Relaxed surfaces of EuMg2Au4 (I4/mmm)

Miller indices refer to the conventional cell with roughly a = 7.1 Å, c = 5.7 Å. A slab's termination, or an adsorbate's site, needn't be the most stable one. Unless it was free, the lattice is the bulk crystal's, which may come from another functional.

A (110) slab with Au2Eu beyond the crystal's formula (Au10Eu3Mg4, net moment 21.2 μB), relaxed in r2SCAN:
17
Lattice="5.6089 0 0 2.8045 5.0016 0 0 0 25.4632" pbc="T T F"
Eu 0 0 7.695
Au 2.804 2.013 7.802
Au 5.609 2.989 7.802
Au 2.804 0 9.723
Mg 1.402 2.501 10.283
Mg 4.207 2.501 10.283
Au 0 0 10.686
Eu 2.804 0 12.732
Au 5.609 1.94 12.732
Au 2.804 3.062 12.732
Au 0 0 14.777
Mg 1.402 2.501 15.18
Mg 4.207 2.501 15.18
Au 2.804 0 15.74
Au 2.804 2.013 17.661
Au 5.609 2.989 17.661
Eu 0 0 17.768

A (110) slab with Au2Eu2 beyond the crystal's formula (Au18Eu6Mg8, net moment 42.4 μB), relaxed in r2SCAN:
32
Lattice="5.7342 0 0 0.2478 9.7847 0 0 0 25.4632" pbc="T T F"
Eu 2.893 4.954 7.726
Eu 0.246 0.037 7.765
Au 5.597 6.341 7.812
Au 0.231 3.479 7.909
Au 3.531 8.314 7.87
Au 4.157 2.311 9.62
Au 1.636 7.365 9.701
Mg 1.476 2.443 10.265
Mg 0.126 4.905 10.314
Mg 4.512 7.349 10.328
Mg 3.126 9.781 10.31
Au 0.028 0.026 10.717
Au 3.012 4.898 10.694
Eu 4.363 2.446 12.732
Au 1.291 3.92 12.692
Au 4.688 5.831 12.74
Eu 1.619 7.339 12.732
Au 4.285 8.846 12.723
Au 1.7 0.972 12.771
Au 2.963 4.866 14.746
Au 5.961 9.779 14.769
Mg 4.461 7.328 15.135
Mg 3.113 9.772 15.149
Mg 1.515 2.449 15.198
Mg 5.847 4.896 15.153
Au 4.569 2.581 15.844
Au 1.603 7.312 15.763
Au 2.76 1.414 17.554
Au 5.442 6.363 17.593
Eu 2.745 4.855 17.698
Au 3.377 8.336 17.651
Eu 0.346 9.723 17.737

A (110) slab with Eu2 beyond the crystal's formula (Au16Eu6Mg8, net moment 42.7 μB), relaxed in r2SCAN:
30
Lattice="5.6089 0 0 0 10.0032 0 0 0 25.4632" pbc="T T F"
Eu 0 0.074 7.799
Eu 2.804 4.928 7.799
Au 2.804 1.92 7.891
Au 0 3.081 7.891
Au 0 5.305 9.55
Au 2.804 9.699 9.55
Mg 1.402 2.501 10.26
Mg 4.207 2.501 10.26
Mg 1.402 7.502 10.385
Mg 4.207 7.502 10.385
Au 2.804 5.052 10.723
Au 0 9.953 10.723
Eu 2.804 0 12.732
Au 0 1.953 12.654
Au 2.804 3.049 12.654
Eu 0 5.002 12.732
Au 2.804 6.954 12.809
Au 0 8.05 12.809
Au 0 0.05 14.74
Au 2.804 4.951 14.74
Mg 1.402 2.501 15.079
Mg 4.207 2.501 15.079
Mg 1.402 7.502 15.203
Mg 4.207 7.502 15.203
Au 2.804 0.304 15.913
Au 0 4.698 15.913
Au 0 6.922 17.573
Au 2.804 8.083 17.573
Eu 2.804 5.076 17.664
Eu 0 9.929 17.664

A (110) slab with Au2Eu2Mg2 beyond the crystal's formula (Au18Eu6Mg10, net moment 42.5 μB), relaxed in r2SCAN:
34
Lattice="5.7342 0 0 0.2478 9.7847 0 0 0 25.4632" pbc="T T F"
Mg 2.983 1.586 7.43
Au 0.597 2.892 7.749
Eu 2.711 5.148 7.671
Eu 0.463 9.553 7.725
Au 3.4 8.578 7.826
Au 5.448 6.429 7.862
Au 4.284 2.457 9.592
Au 1.662 7.335 9.715
Mg 5.815 4.866 10.206
Mg 1.512 2.444 10.33
Mg 4.502 7.355 10.344
Mg 2.924 0.028 10.352
Au 0.038 0.02 10.709
Au 2.986 4.884 10.652
Eu 4.363 2.446 12.732
Au 1.284 3.952 12.69
Au 4.67 5.818 12.709
Eu 1.619 7.339 12.732
Au 1.707 0.94 12.773
Au 4.303 8.859 12.754
Au 0.005 0.008 14.811
Au 2.953 4.872 14.755
Mg 1.479 2.449 15.133
Mg 5.801 4.864 15.111
Mg 4.471 7.322 15.119
Mg 2.91 0.026 15.257
Au 1.576 7.342 15.748
Au 4.441 2.435 15.872
Au 5.573 6.099 17.637
Au 3.525 8.248 17.601
Au 2.394 2 17.714
Eu 2.776 5.124 17.738
Eu 0.528 9.529 17.792
Mg 5.742 3.306 18.033

A (110) slab with Au6Mg2 beyond the crystal's formula (Au22Eu4Mg10, net moment 27.7 μB), relaxed in r2SCAN:
36
Lattice="5.7342 0 0 0.2478 9.7847 0 0 0 26.5002" pbc="T T F"
Au 0.182 0.061 7.776
Au 2.816 4.822 7.809
Mg 1.495 2.441 8.325
Mg 5.741 4.979 8.309
Mg 3.234 9.688 8.284
Au 4.364 2.441 8.517
Au 1.625 7.331 8.524
Au 4.496 7.338 8.501
Au 2.699 1.507 10.686
Au 0.298 3.375 10.693
Eu 2.988 4.914 10.733
Eu 0.251 9.749 10.685
Au 5.727 6.31 10.836
Au 3.239 8.345 10.819
Au 4.361 2.455 12.729
Au 1.622 7.329 12.813
Mg 2.871 0.007 13.231
Mg 1.5 2.453 13.197
Mg 5.853 4.885 13.303
Mg 4.483 7.331 13.269
Au 5.732 0.01 13.687
Au 2.993 4.883 13.771
Au 1.626 1.029 15.664
Au 4.362 8.779 15.681
Eu 4.366 2.424 15.767
Au 1.321 3.963 15.807
Au 4.654 5.832 15.814
Eu 1.616 7.374 15.815
Au 2.858 0.001 18
Au 5.729 0.007 17.976
Au 2.99 4.897 17.983
Mg 1.613 2.36 18.191
Mg 0.124 4.897 18.175
Mg 4.367 7.435 18.216
Au 4.538 2.517 18.692
Au 1.438 7.278 18.725

A (110) slab with Au2Mg2 beyond the crystal's formula (Au10Eu2Mg6, net moment 13.7 μB), relaxed in r2SCAN:
18
Lattice="5.6089 0 0 2.8045 5.0016 0 0 0 26.5002" pbc="T T F"
Au 0 0 7.838
Mg 1.402 2.501 8.363
Mg 4.207 2.501 8.363
Au 2.804 0 8.531
Au 2.804 1.922 10.73
Au 5.609 3.08 10.73
Eu 0 0 10.751
Au 2.804 0 12.742
Mg 1.402 2.501 13.25
Mg 4.207 2.501 13.25
Au 0 0 13.758
Eu 2.804 0 15.749
Au 5.609 1.922 15.771
Au 2.804 3.08 15.771
Au 0 0 17.969
Mg 1.402 2.501 18.137
Mg 4.207 2.501 18.137
Au 2.804 0 18.662

A (110) slab with Au8Eu3 beyond the crystal's formula (Au20Eu6Mg6, net moment 42.1 μB), relaxed in r2SCAN:
32
Lattice="5.7342 0 0 0.2478 9.7847 0 0 0 25.4632" pbc="T T F"
Eu 2.991 4.892 7.666
Eu 0 0 7.793
Au 2.672 1.446 7.774
Au 0.416 3.416 7.789
Au 5.566 6.369 7.789
Au 3.31 8.339 7.774
Au 4.447 2.42 9.713
Au 1.535 7.365 9.713
Mg 0.124 4.892 10.21
Mg 1.689 2.19 10.283
Mg 4.293 7.595 10.283
Au 2.991 4.892 10.61
Au 0 0 10.8
Au 1.281 3.923 12.624
Au 4.701 5.862 12.624
Eu 4.363 2.446 12.732
Eu 1.619 7.339 12.732
Au 1.71 0.97 12.839
Au 4.272 8.815 12.839
Au 2.991 4.892 14.663
Au 0 0 14.853
Mg 1.302 2.703 15.18
Mg 4.68 7.082 15.18
Mg 2.867 0 15.253
Au 4.278 2.472 15.75
Au 1.704 7.312 15.75
Au 2.575 1.476 17.674
Au 0.319 3.446 17.689
Eu 2.991 4.892 17.67
Au 5.663 6.338 17.689
Au 3.407 8.308 17.674
Eu 0 0 17.797
